Relaxed structures: F-43m GaP(110) on P4/nmm SrHCl(001)

5 cells of GaP(110) on 6 of SrHCl(001), with [1-11] along [120]; the film is strained by +0.8% and −4.9% in the plane and +0.6% along its normal. The learned potential PET-MAD placed the film on the substrate, for up to three pairs of terminations. DFT then relaxed up to 6 Å on each side of the interface, with the rest of the substrate held and the rest of the film rigid, and the same atoms of each slab alone.

The interface (36 Cl, 50 Ga, 36 H, 50 P and 36 Sr atoms), relaxed in r2SCAN+rVV10:
208
Lattice="4.0846 8.1691 0 -8.1691 8.1691 0 0 0 53.76" pbc="T T F"
Cl -2.04 4.09 7.081
Cl 2.045 4.09 7.081
Cl -6.124 8.174 7.081
Cl -2.04 8.174 7.081
Cl 2.045 8.174 7.081
Cl -2.04 12.259 7.081
Sr 0.003 2.046 8.194
Sr -4.081 6.13 8.194
Sr 0.003 6.13 8.194
Sr -4.081 10.215 8.194
Sr 0.003 10.215 8.194
Sr -4.081 14.299 8.194
H 0.001 0.001 9.598
H -2.044 2.044 9.597
H -4.084 4.086 9.598
H 0.001 4.086 9.598
H -6.129 6.129 9.597
H -2.044 6.129 9.597
H 2.04 6.129 9.597
H -4.084 8.17 9.598
H 0.001 8.17 9.598
H -6.129 10.213 9.597
H -2.044 10.213 9.597
H -4.084 12.255 9.598
Sr -2.043 4.087 10.993
Sr 2.041 4.087 10.993
Sr -6.128 8.171 10.993
Sr -2.043 8.171 10.993
Sr 2.041 8.171 10.993
Sr -2.043 12.256 10.993
Cl 0 2.042 12.045
Cl -4.085 6.127 12.045
Cl 0 6.127 12.045
Cl -4.085 10.211 12.045
Cl 0 10.211 12.045
Cl -4.085 14.296 12.045
Cl -2.042 4.085 14.101
Cl 2.042 4.085 14.101
Cl -6.127 8.169 14.101
Cl -2.042 8.169 14.101
Cl 2.042 8.169 14.101
Cl -2.042 12.254 14.101
Sr 0 2.042 15.136
Sr -4.085 6.127 15.136
Sr 0 6.127 15.136
Sr -4.085 10.211 15.136
Sr 0 10.211 15.136
Sr -4.085 14.296 15.136
H 0 0 16.544
H -2.042 2.042 16.544
H -4.085 4.085 16.544
H 0 4.085 16.544
H -6.127 6.127 16.544
H -2.042 6.127 16.544
H 2.042 6.127 16.544
H -4.085 8.169 16.544
H 0 8.169 16.544
H -6.127 10.211 16.544
H -2.042 10.211 16.544
H -4.085 12.254 16.544
Sr -2.042 4.085 17.953
Sr 2.042 4.085 17.953
Sr -6.127 8.169 17.953
Sr -2.042 8.169 17.953
Sr 2.042 8.169 17.953
Sr -2.042 12.254 17.953
Cl 0 2.042 18.987
Cl -4.085 6.127 18.987
Cl 0 6.127 18.987
Cl -4.085 10.211 18.987
Cl 0 10.211 18.987
Cl -4.085 14.296 18.987
Cl -2.042 4.085 21.044
Cl 2.042 4.085 21.044
Cl -6.127 8.169 21.044
Cl -2.042 8.169 21.044
Cl 2.042 8.169 21.044
Cl -2.042 12.254 21.044
Sr -0.003 2.04 22.059
Sr -4.082 6.126 22.052
Sr -0.006 6.123 22.069
Sr -4.1 10.204 22.083
Sr 0.008 10.214 22.074
Sr -4.069 14.302 22.064
H 2.059 6.13 23.441
H 0.002 8.164 23.424
H -2.047 10.212 23.441
H -4.08 12.266 23.431
H -2.023 2.052 23.474
H -4.067 4.102 23.488
H -0.017 4.074 23.479
H -6.092 6.133 23.485
H -2.063 6.112 23.476
H -4.105 8.141 23.482
H -8.152 8.172 23.485
H -6.169 10.2 23.474
Sr 2.038 4.101 24.815
Sr -2.048 8.167 24.822
Sr 2.052 8.163 24.83
Sr -2.031 12.249 24.826
Sr -2.038 4.082 24.908
Sr -6.136 8.157 24.926
Cl 0.026 6.192 25.837
Cl -0.013 10.127 25.846
Cl -4.141 10.261 25.789
Cl -4.029 14.228 25.909
Cl -0.044 2.045 26.049
Cl -4.03 6.137 26.109
P -0.975 5.111 28.901
P 2.29 6.77 28.874
P -6.656 8.388 28.862
P -0.14 11.682 28.922
P -3.363 9.992 28.953
Ga -3.142 5.414 29.513
Ga 0.122 7.008 29.512
Ga 3.418 8.657 29.472
Ga -5.548 10.263 29.518
Ga -2.301 11.901 29.564
Ga -6.152 7.369 30.947
P -1.431 1.997 31.05
Ga -0.452 4.092 30.966
Ga 2.817 5.741 30.951
Ga -2.88 9.005 31.029
Ga 0.381 10.626 30.965
P -6.341 11.811 31.043
P -3.887 6.923 31.082
P -0.617 8.536 31.076
P -3.082 13.458 31.065
P -1.014 5.246 32.964
Ga -3.287 5.701 33.004
P 2.255 6.88 32.96
Ga -0.013 7.335 33.007
P -6.733 8.519 32.951
Ga 3.249 8.973 32.996
P -3.473 10.168 32.988
Ga -5.746 10.616 32.994
P -0.198 11.779 32.962
Ga -2.467 12.253 33.002
P -1.433 2.002 34.918
Ga -0.432 4.084 34.918
Ga 2.836 5.718 34.918
P -3.884 6.904 34.918
Ga -6.15 7.351 34.918
P -0.616 8.537 34.918
Ga -2.883 8.985 34.918
Ga 0.385 10.619 34.918
P -6.334 11.805 34.918
P -3.067 13.439 34.918
P -1.024 5.27 36.851
Ga -3.291 5.718 36.851
P 2.243 6.904 36.851
Ga -0.023 7.351 36.851
P -6.743 8.537 36.851
Ga 3.244 8.985 36.851
P -3.475 10.171 36.851
Ga -5.742 10.619 36.851
P -0.208 11.805 36.851
Ga -2.474 12.253 36.851
P -1.433 2.002 38.784
Ga -0.432 4.084 38.785
Ga 2.836 5.718 38.785
P -3.884 6.904 38.784
Ga -6.15 7.351 38.785
P -0.616 8.537 38.784
Ga -2.883 8.985 38.785
Ga 0.385 10.619 38.785
P -6.334 11.805 38.784
P -3.067 13.439 38.784
P -1.024 5.27 40.718
Ga -3.291 5.718 40.718
P 2.243 6.904 40.718
Ga -0.023 7.351 40.718
P -6.743 8.537 40.718
Ga 3.244 8.985 40.718
P -3.475 10.171 40.718
Ga -5.742 10.619 40.718
P -0.208 11.805 40.718
Ga -2.474 12.253 40.718
Ga -0.423 4.071 42.623
Ga 2.844 5.705 42.623
Ga -6.142 7.339 42.623
Ga -2.874 8.973 42.623
Ga 0.393 10.606 42.623
P -1.423 1.983 42.666
P -3.874 6.885 42.666
P -0.606 8.519 42.666
P -6.324 11.786 42.666
P -3.057 13.42 42.666
P -1.025 5.274 44.555
P 2.243 6.908 44.555
P -6.743 8.542 44.555
P -3.475 10.176 44.555
P -0.208 11.81 44.555
Ga -3.292 5.726 44.661
Ga -0.024 7.36 44.661
Ga 3.243 8.994 44.661
Ga -5.743 10.628 44.661
Ga -2.475 12.262 44.661
Ga -0.258 3.743 46.099
Ga -5.977 7.011 46.099
Ga -2.709 8.645 46.099
Ga 0.558 10.279 46.099
Ga -5.16 13.546 46.099
P -1.36 1.861 46.734
P -3.81 6.762 46.734
P -0.543 8.396 46.734
P -6.261 11.664 46.734
P -2.994 13.298 46.734

The strained slab of F-43m GaP(110) alone (50 Ga and 50 P atoms), relaxed in r2SCAN+rVV10:
100
Lattice="4.0846 8.1691 0 -8.1691 8.1691 0 0 0 32" pbc="T T F"
P -0.948 5.122 7.086
P 2.32 6.755 7.085
P -6.665 8.388 7.085
P -3.398 10.021 7.085
P -0.132 11.656 7.085
Ga -3.115 5.369 7.718
Ga 0.154 7.003 7.718
Ga 3.422 8.637 7.718
Ga -5.564 10.271 7.717
Ga -2.298 11.904 7.718
Ga -0.43 4.085 9.155
Ga 2.837 5.718 9.156
Ga -6.149 7.352 9.155
Ga -2.881 8.987 9.155
Ga 0.386 10.62 9.155
P -1.431 1.999 9.261
P -3.881 6.902 9.261
P -0.614 8.534 9.261
P -6.332 11.802 9.26
P -3.064 13.436 9.26
P -6.729 8.511 11.15
P -1.012 5.244 11.15
Ga -3.281 5.698 11.193
P 2.257 6.878 11.15
Ga -0.012 7.332 11.193
Ga 3.256 8.966 11.194
P -3.462 10.144 11.151
Ga -5.731 10.6 11.192
P -0.195 11.777 11.15
Ga -2.464 12.233 11.193
P -1.431 1.996 13.099
Ga -0.43 4.078 13.1
Ga 2.838 5.712 13.1
P -3.881 6.898 13.099
Ga -6.148 7.346 13.1
P -0.614 8.532 13.099
Ga -2.881 8.979 13.1
Ga 0.387 10.613 13.1
P -6.332 11.799 13.099
P -3.065 13.433 13.099
P -1.022 5.264 15.033
Ga -3.289 5.712 15.033
P 2.245 6.898 15.033
Ga -0.021 7.346 15.033
P -6.741 8.532 15.033
Ga 3.246 8.979 15.033
P -3.473 10.166 15.033
Ga -5.74 10.613 15.033
P -0.205 11.799 15.033
Ga -2.472 12.247 15.033
P -1.431 1.996 16.966
Ga -0.43 4.078 16.966
Ga 2.838 5.712 16.966
P -3.881 6.898 16.966
Ga -6.148 7.346 16.966
P -0.614 8.532 16.966
Ga -2.881 8.979 16.966
Ga 0.387 10.613 16.966
P -6.332 11.799 16.966
P -3.065 13.433 16.966
P -1.022 5.264 18.899
Ga -3.289 5.712 18.9
P 2.245 6.898 18.899
Ga -0.021 7.346 18.9
P -6.741 8.532 18.899
Ga 3.246 8.979 18.9
P -3.473 10.166 18.899
Ga -5.74 10.613 18.9
P -0.205 11.799 18.899
Ga -2.472 12.247 18.9
P -1.421 1.978 20.847
Ga -0.421 4.065 20.805
Ga 2.846 5.699 20.805
P -3.871 6.879 20.847
Ga -6.14 7.333 20.805
P -0.604 8.513 20.847
Ga -2.872 8.967 20.805
Ga 0.396 10.601 20.805
P -6.322 11.781 20.847
P -3.054 13.414 20.847
P -1.022 5.269 22.737
P 2.245 6.902 22.737
P -6.741 8.536 22.737
P -3.473 10.17 22.737
P -0.206 11.804 22.737
Ga -3.29 5.721 22.843
Ga -0.022 7.355 22.843
Ga 3.245 8.989 22.843
Ga -5.741 10.622 22.843
Ga -2.473 12.256 22.843
Ga -0.256 3.738 24.281
Ga -5.975 7.005 24.281
Ga -2.707 8.639 24.281
Ga 0.561 10.273 24.281
Ga -5.158 13.541 24.281
P -1.357 1.855 24.915
P -3.808 6.757 24.915
P -0.541 8.39 24.915
P -6.259 11.658 24.915
P -2.991 13.292 24.915
